Relaxed structures from a DFT study of H2 adsorbed on amorphous HfO2 with 6.7 OH per nm²

They can include metastable forms and reference structures, such as a clean host or a free molecule. Learned potentials proposed many of the starting structures, and made any amorphous part.

A slab (H16Hf28O63), relaxed in r2SCAN+rVV10 with the first 49 atoms held:
107
Lattice="11.0452 0 0 -0.3012 10.8186 0 0 0 30" pbc="T T F"
H 3.936 6.808 5
O 4.146 7.473 5.655
H 0.503 1.544 6.021
H 2.618 3.776 6.006
O 1.034 0.885 6.479
O 1.971 3.436 6.627
H 6.892 8.544 6.691
O 1.544 9.102 6.869
O 9.528 8.735 7.066
Hf 3.057 7.979 7.209
H 4.377 10.627 7.22
O 2.018 6.307 7.3
O 4.565 9.685 7.311
O 6.901 8.257 7.61
Hf -0.088 9.996 7.559
O 10.165 4.413 7.75
Hf 2.333 1.742 7.914
O 4.261 1.958 7.916
Hf 1.026 4.792 7.981
H 6.879 6.044 7.958
O 9.872 0.572 8.287
O 6.962 5.309 8.578
O 7.571 2.533 8.751
Hf 8.725 8.243 8.782
O 1.72 0.124 8.932
Hf 5.617 9.168 9.042
O 1.548 3.061 9.13
Hf 8.717 4.309 9.109
O 3.958 7.954 9.117
Hf 5.618 2.347 9.356
O 9.403 6.454 9.389
O 10.53 9.066 9.431
O 5.564 0.263 9.567
Hf 8.797 1.012 9.78
O 7.66 9.826 9.836
O 0.983 5.385 9.872
O 5.046 4.194 9.951
O 6.887 7.56 9.973
O 9.74 2.813 10.215
Hf 6.206 5.764 10.69
O 1.466 8.172 10.661
Hf 0.733 10.249 10.7
Hf -0.152 6.857 10.828
Hf 0.517 3.438 10.92
O 7.726 4.499 10.956
O 4.279 2.079 11.061
O 6.846 1.814 11.203
Hf 3.387 7.977 11.179
O 5.192 9.052 11.168
O 9.966 0.161 11.255
O 0.983 1.479 11.339
O 4.173 6.113 11.328
O 2.798 10.176 11.55
Hf 5.156 0.3 11.635
O 10.298 5.037 11.596
Hf 7.383 8.699 11.747
Hf 4.026 4.004 11.766
O 9.406 8.091 11.791
O 2.088 3.871 12.162
O 6.735 6.885 12.468
O 6.689 10.459 12.498
Hf 7.483 3.126 12.607
O 5.773 4.243 12.608
O 0.452 9.903 12.728
O 0.391 6.87 12.918
Hf 10.791 1.062 12.986
O 8.859 1.718 13.234
O -0.072 3.152 13.234
O 3.019 8.109 13.242
O 4.428 0.159 13.529
Hf 10.226 5.151 13.581
O 8.284 4.691 13.809
Hf 10.158 8.593 13.751
O 7.944 8.764 13.837
Hf 2.248 10.085 13.759
H 5.8 4.863 13.925
O 3.204 5.199 14.014
Hf 7.919 0.136 14.15
O 1.574 1.224 14.07
O 6.571 1.871 14.103
Hf 1.864 3.326 14.163
O 3.905 2.859 14.304
Hf 7.419 6.694 14.377
Hf 1.931 6.801 14.374
O 9.634 10.52 14.391
O 9.459 6.836 14.619
O 0.748 5.049 14.82
O 5.884 5.305 14.844
O 0.994 8.619 14.86
Hf 4.932 1.321 15.087
O 3.115 10.675 15.708
O 6.227 10.681 15.696
Hf 4.189 4.67 15.801
H 8.578 2.15 16
O 6.63 7.647 15.95
H 6.128 9.748 15.968
O 2.351 3.587 16.248
O 2.961 6.454 16.168
H 8.987 1.634 16.356
H 6.042 7.143 16.533
H 2.512 10.727 16.454
O 5.048 2.801 16.613
H 1.68 4.165 16.631
H 3.167 6.917 16.984
H 5.416 2.801 17.497
O 4.913 5.53 17.489
H 5.661 5.201 17.989

A slab (H16Hf28O63), relaxed in r2SCAN+rVV10 with the first 49 atoms held:
107
Lattice="11.0452 0 0 -0.3012 10.8186 0 0 0 30" pbc="T T F"
H 3.936 6.808 5
O 4.146 7.473 5.655
H 0.503 1.544 6.021
H 2.618 3.776 6.006
O 1.034 0.885 6.479
O 1.971 3.436 6.627
H 6.892 8.544 6.691
O 1.544 9.102 6.869
O 9.528 8.735 7.066
Hf 3.057 7.979 7.209
H 4.377 10.627 7.22
O 2.018 6.307 7.3
O 4.565 9.685 7.311
O 6.901 8.257 7.61
Hf -0.088 9.996 7.559
O 10.165 4.413 7.75
Hf 2.333 1.742 7.914
O 4.261 1.958 7.916
Hf 1.026 4.792 7.981
H 6.879 6.044 7.958
O 9.872 0.572 8.287
O 6.962 5.309 8.578
O 7.571 2.533 8.751
Hf 8.725 8.243 8.782
O 1.72 0.124 8.932
Hf 5.617 9.168 9.042
O 1.548 3.061 9.13
Hf 8.717 4.309 9.109
O 3.958 7.954 9.117
Hf 5.618 2.347 9.356
O 9.403 6.454 9.389
O 10.53 9.066 9.431
O 5.564 0.263 9.567
Hf 8.797 1.012 9.78
O 7.66 9.826 9.836
O 0.983 5.385 9.872
O 5.046 4.194 9.951
O 6.887 7.56 9.973
O 9.74 2.813 10.215
Hf 6.206 5.764 10.69
O 1.466 8.172 10.661
Hf 0.733 10.249 10.7
Hf -0.152 6.857 10.828
Hf 0.517 3.438 10.92
O 7.726 4.499 10.956
O 4.279 2.079 11.061
O 6.846 1.814 11.203
Hf 3.387 7.977 11.179
O 5.192 9.052 11.168
O 9.965 0.161 11.255
O 0.983 1.479 11.339
O 4.174 6.113 11.328
O 2.798 10.176 11.549
Hf 5.157 0.3 11.635
O 10.298 5.037 11.596
Hf 7.383 8.7 11.747
Hf 4.026 4.004 11.767
O 9.406 8.091 11.791
O 2.088 3.872 12.162
O 6.735 6.885 12.468
O 6.689 10.459 12.498
Hf 7.482 3.126 12.606
O 5.773 4.244 12.607
O 0.451 9.903 12.728
O 0.391 6.87 12.918
Hf 10.79 1.062 12.986
O 8.859 1.719 13.235
O -0.072 3.152 13.233
O 3.019 8.109 13.242
O 4.428 0.159 13.529
Hf 10.226 5.151 13.581
O 8.284 4.691 13.809
Hf 10.157 8.593 13.751
O 7.944 8.764 13.838
Hf 2.248 10.084 13.759
H 5.8 4.863 13.925
O 3.204 5.199 14.014
O 1.573 1.224 14.07
O 6.57 1.872 14.102
Hf 7.918 0.136 14.15
Hf 1.864 3.325 14.162
O 3.905 2.859 14.302
Hf 7.419 6.694 14.377
Hf 1.931 6.801 14.374
O 9.633 10.52 14.391
O 9.459 6.836 14.619
O 0.748 5.048 14.82
O 5.884 5.305 14.844
O 0.994 8.619 14.86
Hf 4.932 1.321 15.087
O 3.114 10.676 15.708
O 6.225 10.68 15.695
Hf 4.189 4.67 15.801
H 8.547 2.155 15.996
O 6.63 7.648 15.95
H 6.127 9.747 15.966
O 2.35 3.587 16.248
O 2.96 6.454 16.169
H 8.949 1.644 16.364
H 6.042 7.144 16.533
H 2.51 10.728 16.454
O 5.046 2.8 16.613
H 1.679 4.166 16.629
H 3.166 6.916 16.985
H 5.403 2.799 17.502
O 4.913 5.528 17.489
H 5.662 5.199 17.988
